Relaxed point defects in BiSbTe3 (P2/m)

Each is one defect in a periodic cell, named by the atoms that it adds and removes. Nearby atoms may have rearranged, and its site needn't be the most stable one. Unless it was free, the lattice is the bulk crystal's, which may come from another functional.

Sn in place of one Sb atom (Bi20Sb19SnTe60, charge -1), relaxed in r2SCAN+rVV10:
100
Lattice="10.0211 4.3385 -10.4178 -2.5003 13.0155 10.4188 12.5413 4.3385 10.4209" pbc="T T T"
Te 7.587 4.354 -6.711
Te 11.206 6.518 -6.644
Te 6.282 6.5 -3.82
Te 13.847 6.491 -3.781
Te 9.982 4.271 -3.738
Te 9.984 8.722 -3.749
Bi 5.039 4.364 -2.067
Bi 12.522 8.681 -2.06
Sn 8.764 6.513 -2.023
Sb 16.276 6.502 -2
Sb 8.786 10.831 -2.033
Te 3.759 2.172 0.004
Te 7.506 4.318 0.038
Te 3.764 6.509 -0.004
Te 11.317 6.506 0.031
Te 7.507 8.696 0.027
Te 15.046 8.673 -0.006
Te 11.276 10.839 -0.022
Te 7.517 13.02 -0.005
Bi 2.5 4.339 2.038
Bi 10.019 4.34 2.03
Sb 6.28 6.511 1.991
Sb 13.784 6.505 1.975
Bi 2.501 8.68 2.03
Bi 10.02 8.675 2.027
Bi 17.525 8.659 2.042
Sb 6.281 10.829 1.975
Sb 13.797 10.843 1.999
Sb 21.314 10.835 2.008
Bi 10.013 13.012 2.032
Bi 17.534 13.01 2.034
Sb 6.275 15.162 2.003
Sb 13.79 15.196 2.003
Bi 10.026 17.355 2.039
Te 5.086 4.347 3.706
Te 5.084 8.697 3.706
Te 12.611 8.683 3.7
Te 5.084 13.037 3.71
Te 12.599 13.012 3.701
Te 20.126 13.026 3.711
Te 12.598 17.343 3.714
Te 1.189 6.531 3.763
Te 8.704 6.52 3.765
Te 16.241 6.518 3.78
Te 8.699 10.851 3.759
Te 16.209 10.854 3.762
Te 8.707 15.179 3.758
Te 16.221 15.19 3.768
Te 3.839 6.498 6.646
Te 11.362 6.497 6.65
Te 3.846 15.184 6.639
Te 18.881 15.168 6.636
Te 7.453 4.32 6.712
Te -0.062 8.676 6.706
Te 7.456 8.669 6.714
Te 14.98 8.661 6.711
Te 3.841 10.846 6.652
Te 11.36 10.834 6.652
Te 7.458 12.997 6.71
Te 14.974 13.007 6.712
Te 11.361 15.167 6.652
Te 14.974 17.335 6.71
Bi 10.049 4.334 8.384
Sb 6.261 6.506 8.418
Sb 13.791 6.507 8.422
Bi 2.529 8.68 8.382
Bi 10.047 8.672 8.387
Sb -1.256 10.845 8.418
Sb 13.79 10.844 8.417
Sb 6.269 10.852 8.422
Bi 2.531 13.028 8.385
Bi 10.05 13.015 8.385
Bi 17.578 12.995 8.354
Sb 6.285 15.204 8.388
Sb 13.789 15.184 8.421
Bi 10.028 17.347 8.362
Bi 17.568 17.342 8.385
Te 12.538 4.341 10.417
Te 8.785 6.506 10.415
Te 5.022 8.673 10.413
Te 12.543 8.68 10.418
Te 1.261 10.849 10.412
Te 8.781 10.844 10.42
Te 5.016 13.009 10.43
Te 12.54 13.014 10.419
Te 8.784 15.182 10.422
Te 16.306 15.188 10.414
Te 12.542 17.353 10.422
Te 16.299 19.523 10.412
Sb 11.3 10.848 12.421
Sb 3.782 15.2 12.397
Sb 11.301 15.194 12.42
Bi 7.512 13.016 12.457
Bi 15.042 17.356 12.457
Te 10.108 13.029 14.126
Te 10.114 17.37 14.126
Te 6.2 15.194 14.186
Te 13.729 15.197 14.19
Te 8.859 15.17 17.067
Te 12.485 17.348 17.133

Sn in place of one Sb atom (Bi20Sb19SnTe60, charge +1), relaxed in r2SCAN+rVV10:
100
Lattice="10.0211 4.3385 -10.4178 -2.5003 13.0155 10.4188 12.5413 4.3385 10.4209" pbc="T T T"
Te 7.585 4.332 -6.736
Te 11.209 6.508 -6.67
Te 13.868 6.502 -3.79
Te 9.941 4.394 -3.658
Te 6.398 6.502 -3.714
Te 9.939 8.606 -3.654
Bi 5.017 4.331 -2.055
Bi 12.572 8.685 -2.058
Sb 16.299 6.512 -2.028
Sb 8.77 10.865 -2.034
Sn 8.765 6.508 -1.918
Te 3.78 2.177 -0.017
Te 7.547 4.381 -0.037
Te 3.77 6.507 -0.011
Te 11.229 6.511 -0.036
Te 7.547 8.639 -0.02
Te 15.037 8.665 -0.021
Te 11.294 10.852 0.002
Te 7.524 12.998 -0.021
Bi 2.497 4.333 2.023
Bi 10.017 4.329 2.037
Sb 6.282 6.498 1.995
Sb 13.817 6.505 2.025
Bi 2.499 8.667 2.034
Bi 10.028 8.674 2.049
Bi 17.548 8.684 2.01
Sb 13.801 10.84 1.974
Sb 21.324 10.841 1.993
Sb 6.287 10.86 2.015
Bi 10.019 13.017 2.007
Bi 17.54 13.007 2.025
Sb 6.284 15.192 1.977
Sb 13.809 15.17 1.979
Bi 10.012 17.355 2.012
Te 5.091 4.343 3.701
Te 5.096 8.688 3.695
Te 12.617 8.693 3.708
Te 5.088 13.025 3.699
Te 12.616 13.034 3.677
Te 20.124 13.009 3.697
Te 8.7 15.212 3.749
Te 12.611 17.365 3.694
Te 1.172 6.488 3.771
Te 8.708 6.512 3.769
Te 16.228 6.509 3.756
Te 16.242 10.844 3.756
Te 8.721 10.865 3.765
Te 16.228 15.186 3.755
Te 3.845 6.501 6.625
Te 11.366 6.497 6.642
Te 3.842 10.832 6.633
Te 3.838 15.165 6.629
Te 18.884 15.177 6.63
Te 7.466 4.327 6.693
Te -0.059 8.662 6.686
Te 7.466 8.664 6.699
Te 14.977 8.675 6.705
Te 11.366 10.848 6.652
Te 7.474 13.009 6.701
Te 14.99 13.009 6.712
Te 11.363 15.18 6.654
Te 14.988 17.341 6.694
Bi 10.05 4.335 8.364
Sb 6.278 6.51 8.397
Sb 13.791 6.509 8.406
Bi 2.533 8.675 8.367
Bi 10.056 8.681 8.37
Sb 6.269 10.844 8.402
Sb -1.249 10.851 8.398
Sb 13.79 10.852 8.426
Bi 2.532 13.007 8.366
Bi 10.054 13.016 8.397
Bi 17.566 13.024 8.374
Sb 6.273 15.17 8.386
Sb 13.801 15.193 8.422
Bi 10.069 17.355 8.373
Bi 17.576 17.363 8.356
Te 8.784 6.502 10.399
Te 5.025 8.675 10.396
Te 12.549 8.677 10.407
Te 1.268 10.843 10.395
Te 8.783 10.843 10.407
Te 5.036 13.032 10.39
Te 12.55 13.016 10.414
Te 8.785 15.187 10.41
Te 16.311 15.163 10.409
Te 12.535 17.35 10.401
Te 16.296 19.505 10.397
Sb 11.294 10.827 12.425
Bi 7.52 13.007 12.439
Sb 3.771 15.16 12.447
Sb 11.293 15.174 12.408
Bi 15.04 17.344 12.453
Te 10.106 13.018 14.113
Te 10.106 17.358 14.12
Te 6.214 15.186 14.189
Te 13.724 15.184 14.181
Te 8.865 15.177 17.047
Te 12.481 17.337 17.119
Te 10.047 17.348 20.819

Sn in place of one Sb atom (Bi20Sb19SnTe60, atomic moments summing to 0.6 μB), relaxed in r2SCAN+rVV10:
100
Lattice="10.0211 4.3385 -10.4178 -2.5003 13.0155 10.4188 12.5413 4.3385 10.4209" pbc="T T T"
Te 7.586 4.344 -6.729
Te 11.207 6.514 -6.661
Te 6.327 6.498 -3.78
Te 13.86 6.496 -3.788
Te 9.97 4.324 -3.713
Te 9.968 8.676 -3.717
Bi 5.03 4.343 -2.061
Bi 12.548 8.681 -2.06
Sn 8.765 6.509 -2.009
Sb 16.288 6.507 -2.015
Sb 8.779 10.847 -2.032
Te 3.77 2.175 -0.009
Te 7.527 4.347 -0.003
Te 3.766 6.508 -0.011
Te 11.279 6.508 -0.003
Te 7.525 8.672 0
Te 15.042 8.671 -0.017
Te 11.285 10.847 -0.013
Te 7.524 13.01 -0.017
Bi 2.5 4.337 2.027
Bi 10.017 4.338 2.026
Sb 6.284 6.507 1.985
Sb 13.795 6.508 1.99
Bi 2.5 8.676 2.027
Bi 10.023 8.674 2.03
Bi 17.536 8.672 2.025
Sb 6.288 10.841 1.984
Sb 13.8 10.844 1.984
Sb 21.32 10.841 1.994
Bi 10.017 13.016 2.018
Bi 17.537 13.011 2.027
Sb 6.28 15.179 1.985
Sb 13.8 15.189 1.988
Bi 10.021 17.356 2.024
Te 5.09 4.348 3.697
Te 5.091 8.693 3.692
Te 12.613 8.689 3.698
Te 5.086 13.03 3.695
Te 12.609 13.027 3.685
Te 20.127 13.022 3.698
Te 12.606 17.359 3.698
Te 1.182 6.512 3.763
Te 8.706 6.516 3.762
Te 16.233 6.513 3.762
Te 16.226 10.85 3.757
Te 8.71 10.859 3.757
Te 8.704 15.195 3.751
Te 16.225 15.192 3.758
Te 3.843 6.499 6.633
Te 11.366 6.497 6.642
Te 3.843 10.839 6.638
Te 11.366 10.84 6.646
Te 3.844 15.173 6.629
Te 11.363 15.175 6.648
Te 18.884 15.172 6.631
Te 7.461 4.325 6.7
Te -0.06 8.668 6.694
Te 7.463 8.666 6.702
Te 14.981 8.668 6.705
Te 7.468 13.005 6.701
Te 14.985 13.01 6.708
Te 14.982 17.34 6.699
Bi 10.05 4.336 8.372
Sb 6.271 6.508 8.406
Sb 13.792 6.506 8.411
Bi 2.532 8.678 8.371
Bi 10.052 8.676 8.374
Sb -1.252 10.848 8.405
Sb 6.271 10.848 8.407
Sb 13.792 10.847 8.417
Bi 2.533 13.017 8.371
Bi 10.054 13.015 8.384
Bi 17.574 13.008 8.363
Sb 6.279 15.186 8.385
Sb 13.796 15.188 8.416
Bi 10.049 17.352 8.366
Bi 17.573 17.352 8.367
Te 8.785 6.507 10.406
Te 5.025 8.677 10.402
Te 12.547 8.679 10.409
Te 1.265 10.847 10.4
Te 8.784 10.844 10.409
Te 5.029 13.022 10.405
Te 12.547 13.016 10.411
Te 8.786 15.184 10.41
Te 16.309 15.177 10.406
Te 12.539 17.352 10.406
Te 16.298 19.514 10.401
Sb 11.299 10.843 12.415
Bi 7.517 13.015 12.444
Sb 3.781 15.189 12.412
Sb 11.298 15.186 12.409
Bi 15.04 17.352 12.451
Te 10.108 13.026 14.115
Te 10.109 17.365 14.115
Te 6.206 15.192 14.181
Te 13.726 15.193 14.181
Te 8.862 15.174 17.055
Te 12.484 17.343 17.122
Te 10.045 17.354 20.825

One Sb vacancy (Bi12Sb11Te36), relaxed in r2SCAN+rVV10:
59
Lattice="-5.0205 0 -10.4199 0 -13.0155 0 -5.0006 -13.0155 20.8376" pbc="T T T"
Te -3.86 -10.846 -6.616
Te -3.846 -6.509 -6.622
Te -3.846 -2.168 -6.622
Te -5.085 -13.013 -3.674
Te -5.085 -8.679 -3.674
Te -5.049 -4.339 -3.72
Sb -6.22 -15.119 -2.111
Bi -2.58 -13.017 -2.099
Bi -2.58 -8.675 -2.099
Sb -6.22 -6.574 -2.111
Bi -2.467 -4.339 -2.015
Te -7.521 -17.354 0.036
Te -3.753 -15.178 0.014
Te -7.519 -13.014 0.018
Te -0.005 -13.015 0.017
Te -3.755 -10.846 0.041
Te -7.519 -8.678 0.018
Te -0.005 -8.677 0.017
Te -3.753 -6.515 0.014
Te -0.005 -4.339 0.012
Sb -1.36 -10.846 1.905
Bi -5.048 -17.354 2.041
Bi -5.045 -13.013 2.041
Bi -5.045 -8.68 2.041
Sb -1.238 -6.513 2.032
Sb -1.238 -2.164 2.032
Te -6.372 -19.525 3.749
Te -6.372 -15.183 3.749
Te -2.462 -13.002 3.708
Te -2.462 -8.691 3.708
Te -2.457 -4.339 3.716
Te -6.362 -10.846 3.791
Te -3.656 -15.172 6.642
Te -3.702 -10.846 6.603
Te -3.656 -6.52 6.642
Te -7.585 -21.69 6.739
Te -7.545 -17.354 6.739
Te -7.585 -13.018 6.739
Bi -4.928 -12.931 8.311
Bi -4.928 -8.762 8.311
Sb -8.802 -23.862 8.443
Sb -8.774 -19.524 8.415
Bi -4.972 -17.354 8.44
Sb -8.774 -15.184 8.415
Te -6.262 -19.526 10.425
Te -6.262 -15.182 10.425
Te -6.271 -10.846 10.416
Sb -3.719 -19.582 12.313
Sb -3.719 -15.126 12.313
Sb -3.746 -10.846 12.448
Bi -7.566 -21.72 12.503
Bi -7.45 -17.354 12.492
Bi -7.566 -12.988 12.503
Te -4.944 -21.696 14.116
Te -4.93 -17.354 14.118
Te -4.944 -13.012 14.116
Te -6.202 -23.862 17.058
Te -6.158 -19.513 17.076
Te -6.158 -15.195 17.076

One interstitial H atom (Bi10HSb10Te30, charge +1), loosely relaxed in r2SCAN+rVV10:
51
Lattice="-7.5208 8.677 -0.001 5.0205 4.3385 10.4199 2.5003 8.677 -10.4188" pbc="T T T"
Sb 1.206 10.816 -8.364
Bi -2.52 13.058 -8.392
Te 0.076 8.705 -6.723
Te 0.081 13.017 -6.731
Te -3.821 15.22 -6.667
H 3.031 9.737 -4.969
Te -1.234 6.484 -3.77
Te -1.223 10.885 -3.765
Te -1.226 15.209 -3.778
Te 2.402 8.743 -3.652
Te -5.143 12.987 -3.708
Te 2.401 13.074 -3.71
Bi -2.536 13.024 -2.053
Bi 5.009 13.024 -2.053
Bi -2.447 17.404 -2.059
Bi -2.486 8.684 -2.044
Sb -6.305 10.766 -2.047
Sb 1.202 10.947 -1.964
Sb 1.207 15.196 -2.02
Sb 1.093 6.247 -1.916
Te 0.004 4.365 -0.078
Te -3.758 6.517 -0.023
Te 3.749 6.546 -0.012
Te -0.001 8.703 -0.016
Te -3.769 10.862 -0.025
Te 3.752 10.884 -0.016
Te -0.021 13.054 -0.017
Te 3.762 15.21 -0.011
Te -0.008 17.393 -0.003
Sb -1.257 10.852 1.948
Bi 2.57 4.476 1.955
Sb -1.232 6.566 1.996
Bi -5.03 8.684 1.98
Bi 2.486 8.74 2.017
Sb 6.293 10.866 1.966
Bi 2.445 13.047 2.013
Sb -1.247 15.236 2.016
Te 1.263 2.248 3.664
Te 1.225 6.551 3.736
Te -2.425 8.685 3.662
Te 5.101 8.71 3.676
Te 1.195 10.88 3.748
Te -2.421 13.036 3.668
Te 1.206 15.22 3.756
Te 3.788 6.502 6.616
Te -3.708 10.874 6.629
Te -0.113 8.708 6.691
Te -0.081 13.02 6.701
Bi 2.45 8.636 8.327
Sb -1.267 10.852 8.43
Te 5.008 4.352 10.395

One interstitial H atom (Bi10HSb10Te30, charge -1), loosely relaxed in r2SCAN+rVV10:
51
Lattice="-7.5208 8.677 -0.001 5.0205 4.3385 10.4199 2.5003 8.677 -10.4188" pbc="T T T"
Te 2.431 8.751 -10.354
Bi -2.569 13.027 -8.378
Sb 1.11 10.794 -8.146
Te 0.048 13.083 -6.699
Te -3.859 15.201 -6.622
Te -0.153 8.22 -6.464
Te 2.519 8.909 -3.834
Te -1.206 10.823 -3.798
Te -1.334 6.401 -3.744
Te -5.1 12.988 -3.73
Te 2.415 13.115 -3.675
Te -1.198 15.199 -3.73
Sb 1.263 6.503 -2.152
Bi -2.512 8.658 -2.051
Sb 1.276 10.841 -2.067
Bi -2.524 17.401 -2.078
Sb -6.319 10.852 -1.969
Bi -2.479 12.999 -2.03
Bi 5.002 13.03 -2.01
Sb 1.224 15.211 -1.915
Te 0.159 4.634 -0.25
Te 0.007 8.689 -0.052
Te -3.75 15.234 -0.094
Te -3.78 6.533 0.041
Te -3.796 10.832 -0.03
Te 3.739 10.845 0.002
Te -0.01 12.975 -0.004
Te -0.024 17.371 0.007
Te 3.73 15.133 0.129
H -0.751 3.255 1.065
Bi 2.499 4.395 1.943
Sb -1.258 10.827 1.941
Sb -1.239 15.146 1.935
Sb -1.245 6.575 1.966
Bi -5.091 8.703 2.041
Bi 2.462 8.681 2.019
Sb 6.188 10.828 2.1
Bi 2.501 12.948 2.123
Te -2.45 12.983 3.638
Te 1.219 2.273 3.72
Te 1.2 6.502 3.736
Te 5.075 8.542 3.665
Te -2.455 8.655 3.678
Te 1.081 10.759 3.766
Te 1.184 15.163 3.764
Te 3.77 6.537 6.688
Te -3.663 10.923 6.668
Te -0.108 13.042 6.738
Te -0.118 8.724 6.797
Bi 2.47 8.645 8.474
Sb -1.306 10.896 8.484

One interstitial H atom (Bi10HSb10Te30, atomic moments summing to 0.5 μB), loosely relaxed in r2SCAN+rVV10:
51
Lattice="-7.5208 8.677 -0.001 5.0205 4.3385 10.4199 2.5003 8.677 -10.4188" pbc="T T T"
Sb 1.255 10.911 -8.431
Bi -2.533 13.059 -8.404
Te 0.037 8.619 -6.704
Te 0.079 13.037 -6.747
Te -3.832 15.229 -6.668
H 3.04 9.866 -4.947
Te -1.22 6.469 -3.761
Te -1.215 10.875 -3.783
Te -1.216 15.205 -3.778
Te 2.405 8.751 -3.719
Te -5.149 13.012 -3.693
Te 2.4 13.073 -3.703
Bi -2.489 8.676 -2.068
Bi -2.524 13.024 -2.058
Bi 5.001 13.015 -2.056
Bi -2.469 17.399 -2.073
Sb -6.309 10.78 -2.014
Sb 1.211 10.927 -1.968
Sb 1.216 15.209 -1.988
Sb 1.134 6.303 -1.948
Te -0.045 4.288 0.003
Te -3.765 6.526 -0.025
Te 3.769 6.566 -0.041
Te -0.002 8.702 -0.021
Te -3.774 10.857 -0.041
Te 3.74 10.872 -0.012
Te -0.014 13.037 -0.031
Te 7.492 13.02 -0.004
Te 3.745 15.189 0.01
Te -0.008 17.385 -0.026
Bi 2.571 4.446 1.946
Sb -1.228 6.552 1.985
Bi -5.022 8.693 1.981
Bi 2.487 8.724 2.011
Sb -1.235 10.845 1.954
Sb 6.253 10.906 2.015
Bi 2.491 13.042 2.034
Sb -1.258 15.24 2.005
Te 1.271 2.267 3.665
Te 1.215 6.519 3.732
Te -2.427 8.675 3.661
Te 5.083 8.663 3.684
Te 1.173 10.85 3.75
Te -2.422 13.026 3.66
Te 1.206 15.225 3.755
Te 3.786 6.507 6.635
Te -3.693 10.89 6.622
Te -0.104 8.707 6.707
Te -0.083 13.033 6.697
Bi 2.474 8.638 8.365
Sb -1.27 10.852 8.426

One interstitial Be atom (BeBi20Sb20Te60, charge +2), relaxed in r2SCAN+rVV10:
101
Lattice="10.0211 4.3385 -10.4178 -2.5003 13.0155 10.4188 12.5413 4.3385 10.4209" pbc="T T T"
Te 7.572 4.326 -6.694
Te 11.198 6.488 -6.66
Te 6.336 6.495 -3.783
Te 13.858 6.519 -3.768
Te 9.954 4.321 -3.719
Te 9.95 8.661 -3.718
Bi 5.017 4.333 -2.059
Bi 12.554 8.737 -2.083
Sb 8.748 6.505 -2.028
Sb 8.766 10.827 -1.988
Sb 16.208 6.609 -1.897
Te 3.765 2.157 -0.005
Te 7.513 4.332 -0.013
Te 3.75 6.491 -0.004
Te 11.284 6.511 0.029
Te 7.524 8.671 0
Te 15.02 8.697 -0.002
Te 11.284 10.844 0
Te 18.795 10.824 0.017
Te 7.541 13.005 0.007
Te 11.283 15.17 -0.008
Te 7.498 17.339 0.021
Bi 10.091 4.441 1.897
Bi 17.594 12.905 1.897
Sb 13.79 15.167 1.913
Bi 9.872 17.336 1.918
Bi 2.487 4.326 2.028
Sb 6.279 6.504 1.997
Sb 13.819 6.509 2.027
Bi 2.489 8.651 2.047
Sb 6.27 10.825 2.009
Sb 21.318 10.825 2.028
Sb 6.24 15.145 2.033
Bi 17.53 8.642 2.065
Bi 10.011 8.706 2.052
Sb 13.778 10.864 2.058
Bi 10.023 13.013 2.072
Te 5.087 4.336 3.677
Te 8.718 6.503 3.737
Te 5.078 8.67 3.707
Te 12.601 8.696 3.724
Te 5.061 12.999 3.717
Te 12.611 13.038 3.71
Te 20.107 13.004 3.702
Te 12.685 17.366 3.695
Te 1.178 6.49 3.778
Te 16.23 6.491 3.789
Te 8.695 10.859 3.791
Te 16.243 10.866 3.755
Te 8.691 15.194 3.762
Te 16.175 15.277 3.772
Be 15.043 17.351 4.505
Te 3.837 6.503 6.607
Te 11.362 6.477 6.633
Te 3.838 10.83 6.625
Te 11.359 10.817 6.624
Te 3.837 15.168 6.631
Te 11.354 15.165 6.641
Te 7.437 4.335 6.689
Te -0.078 8.651 6.692
Te 7.461 8.657 6.688
Te 14.972 8.65 6.693
Te 7.447 13.002 6.685
Te 14.968 12.973 6.723
Te 18.884 15.164 6.66
Te 14.981 17.345 6.913
Bi 10.015 4.274 8.298
Bi 10.067 8.663 8.349
Bi 10.039 12.997 8.341
Sb 6.267 6.534 8.382
Sb 13.788 6.502 8.389
Bi 2.516 8.687 8.366
Sb -1.239 10.827 8.38
Sb 13.787 10.815 8.42
Sb 6.263 10.855 8.394
Bi 2.535 13.012 8.357
Bi 17.562 13.007 8.391
Sb 6.264 15.183 8.393
Bi 10.058 17.358 8.353
Sb 13.722 15.057 8.496
Bi 17.65 17.319 8.453
Te 12.528 8.646 10.415
Te 5.01 8.672 10.408
Te 8.788 10.833 10.404
Te 5.018 13.001 10.386
Te 12.526 12.979 10.411
Te 8.792 15.175 10.398
Te 16.294 15.166 10.428
Te 12.531 17.355 10.42
Te 16.296 19.524 10.426
Sb 3.757 15.21 12.336
Bi 7.564 13.007 12.362
Sb 11.302 15.175 12.43
Sb 11.291 10.789 12.451
Bi 15.023 17.329 12.452
Te 10.103 13.007 14.104
Te 10.105 17.364 14.1
Te 6.143 15.093 14.198
Te 13.722 15.176 14.19
Te 8.863 15.145 17.05
Te 12.475 17.329 17.113

One interstitial Cu atom (Bi20CuSb20Te60, charge +1), relaxed in r2SCAN+rVV10:
101
Lattice="10.0211 4.3385 -10.4178 -2.5003 13.0155 10.4188 12.5413 4.3385 10.4209" pbc="T T T"
Te 7.586 4.327 -6.679
Te 11.193 6.496 -6.627
Te 6.334 6.492 -3.774
Te 13.854 6.488 -3.765
Te 9.96 4.313 -3.706
Te 9.954 8.663 -3.703
Bi 5.024 4.334 -2.049
Sb 8.762 6.507 -2.016
Sb 16.286 6.497 -2.009
Bi 12.536 8.669 -2.037
Sb 8.76 10.841 -1.982
Te 3.758 2.146 0.015
Te 7.521 4.33 -0.005
Te 3.751 6.483 0.002
Te 11.272 6.494 0.004
Te 7.516 8.663 0.006
Te 15.035 8.669 0.032
Te 11.281 10.835 0.016
Te 18.782 10.865 0.027
Te 7.522 12.999 0.029
Te 15.043 13.015 0.02
Te 11.295 15.175 0.018
Te 7.519 17.346 0.021
Sb 13.82 6.555 1.911
Bi 10.006 4.336 2.025
Sb 6.263 6.488 2.003
Bi 10.015 8.661 2.045
Sb 6.274 10.822 2.022
Sb 21.306 10.811 2.035
Sb 13.791 10.855 2.027
Sb 6.267 15.161 2.022
Sb 13.802 15.184 2.05
Bi 2.487 4.321 2.056
Bi 2.491 8.636 2.063
Bi 17.544 8.674 2.072
Bi 10.014 12.996 2.061
Bi 17.523 13.02 2.084
Bi 9.99 17.325 2.07
Te 5.079 4.316 3.686
Te 5.083 8.661 3.723
Te 12.613 8.672 3.692
Te 5.083 13.008 3.726
Te 12.604 13.023 3.738
Te 20.137 13.021 3.706
Te 12.595 17.378 3.703
Te 1.157 6.484 3.762
Te 8.695 6.499 3.768
Te 16.208 6.508 3.758
Te 8.702 10.834 3.785
Te 16.219 10.852 3.802
Te 8.693 15.17 3.796
Te 16.222 15.202 3.803
Te 3.836 10.819 6.65
Te 11.353 10.823 6.647
Te 3.834 15.162 6.645
Te 11.352 15.165 6.647
Te 7.446 4.326 6.73
Te 3.83 6.488 6.652
Te 11.344 6.476 6.656
Te 14.966 8.65 6.712
Te -0.062 8.663 6.743
Te 7.45 8.651 6.711
Te 7.457 12.988 6.713
Te 14.975 12.988 6.714
Te 18.874 15.171 6.672
Te 14.973 17.327 6.725
Sb 6.251 6.526 8.418
Sb 13.751 6.467 8.372
Bi 2.528 8.66 8.403
Bi 10.038 8.679 8.385
Sb 6.256 10.837 8.413
Sb 13.789 10.835 8.403
Bi 2.538 13 8.372
Bi 10.044 13.007 8.387
Bi 17.569 13.002 8.397
Sb 6.272 15.175 8.414
Sb 13.779 15.168 8.406
Bi 10.045 17.341 8.385
Bi 9.995 4.372 8.465
Sb -1.184 10.826 8.511
Bi 17.53 17.29 8.458
Te 12.527 8.653 10.433
Te 8.769 10.834 10.427
Te 5.027 12.994 10.424
Te 12.539 13.001 10.428
Te 16.287 15.149 10.44
Te 8.78 15.169 10.42
Te 12.541 17.337 10.427
Te 16.291 19.517 10.446
Sb 11.31 10.763 12.322
Sb 3.677 15.164 12.29
Sb 11.332 15.167 12.374
Bi 7.514 13.015 12.458
Bi 15.036 17.336 12.477
Te 10.12 13.028 14.134
Te 10.103 17.335 14.129
Te 6.185 15.199 14.224
Te 13.725 15.167 14.19
Cu 8.726 15.164 14.708
Te 12.48 17.311 17.14
Te 8.849 15.17 17.252

One interstitial S atom (Bi10SSb10Te30, charge -2), relaxed in r2SCAN+rVV10:
51
Lattice="-7.5208 8.677 -0.001 5.0205 4.3385 10.4199 2.5003 8.677 -10.4188" pbc="T T T"
S 2.1 10.28 -8.675
Bi -2.484 13.11 -8.467
Te -3.878 15.246 -6.753
Te -0.182 8.201 -6.65
Te 0.027 13.306 -6.703
Sb 1.489 10.763 -6.375
Te 2.511 8.727 -3.781
Te -1.186 10.838 -3.828
Te -1.231 15.17 -3.83
Te -1.274 6.443 -3.734
Te -5.122 13.024 -3.744
Te 2.436 13.041 -3.705
Bi -2.428 17.338 -2.168
Bi -2.499 8.692 -2.068
Sb -6.285 10.814 -2.069
Sb 1.301 10.818 -2.091
Bi -2.495 13.017 -2.096
Bi 5.134 12.994 -2.099
Sb 1.358 15.191 -1.975
Sb 1.147 6.366 -1.942
Te 0.058 4.379 -0.119
Te 0.039 8.706 -0.078
Te -3.8 10.852 -0.055
Te 3.787 10.87 -0.101
Te 0.004 12.979 -0.096
Te -3.703 15.227 -0.096
Te 0.08 17.382 -0.111
Te -3.663 6.581 0.007
Te 3.791 15.149 -0.041
Sb -1.139 15.196 1.849
Sb -1.271 6.623 1.911
Sb -1.281 10.846 1.914
Sb 6.265 10.83 1.893
Bi 2.505 13.002 1.933
Bi 2.531 4.489 1.955
Bi 2.498 8.733 1.963
Bi -5.457 9.114 2.131
Te 5.151 8.619 3.555
Te -2.495 8.697 3.555
Te -2.33 13.088 3.555
Te 1.286 6.578 3.697
Te 1.142 10.835 3.682
Te 1.298 15.226 3.671
Te 1.868 2.587 4.236
Te 3.84 6.534 6.595
Te 0.023 8.442 6.554
Te -3.422 10.815 6.644
Te -0.01 13.047 6.629
Sb -1.088 10.767 8.33
Bi 2.457 8.658 8.386
Te -2.344 12.684 10.043

One interstitial S atom (Bi10SSb10Te30), relaxed in r2SCAN+rVV10:
51
Lattice="-7.5208 8.677 -0.001 5.0205 4.3385 10.4199 2.5003 8.677 -10.4188" pbc="T T T"
Bi -2.444 12.938 -8.583
Sb 1.275 10.841 -8.451
Te 0.1 8.628 -6.76
Te 0.04 13.025 -6.773
Te -4.177 14.393 -6.564
S -3.531 16.655 -6.199
Te -1.226 6.542 -3.789
Te -1.261 10.87 -3.836
Te -1.177 15.227 -3.804
Te 2.409 13.013 -3.724
Te 2.306 8.756 -3.645
Te -5.217 12.975 -3.56
Bi -2.53 8.71 -2.099
Bi -2.504 13.038 -2.1
Bi 5.048 12.999 -2.114
Bi -2.524 17.375 -2.124
Sb 1.18 10.897 -1.986
Sb 1.225 15.186 -2.03
Sb 1.17 6.545 -1.938
Sb -6.349 10.801 -1.906
Te 3.77 6.597 -0.088
Te 3.683 10.86 -0.079
Te -3.736 10.96 -0.058
Te 3.809 15.145 -0.061
Te -0.026 17.341 -0.075
Te -0.042 4.366 0.007
Te -3.806 6.56 -0.027
Te -0.09 8.719 -0.032
Te -0.002 13.101 -0.021
Te 7.48 12.948 0.069
Sb 6.158 10.723 1.949
Bi 2.516 4.496 1.963
Sb -1.266 6.557 1.969
Bi 2.413 8.717 1.964
Bi -4.95 8.899 2.004
Sb -1.212 10.937 1.983
Bi 2.522 13.021 1.979
Sb -1.251 15.197 1.95
Te -2.362 8.764 3.634
Te 1.264 2.398 3.685
Te 1.172 6.563 3.732
Te 4.935 8.604 3.652
Te 1.208 10.888 3.741
Te -2.438 13.05 3.667
Te 1.201 15.184 3.694
Te -3.713 10.87 6.571
Te 3.801 6.541 6.651
Te -0.083 8.731 6.694
Te -0.135 13.08 6.721
Bi 2.504 8.718 8.356
Sb -1.287 10.847 8.388
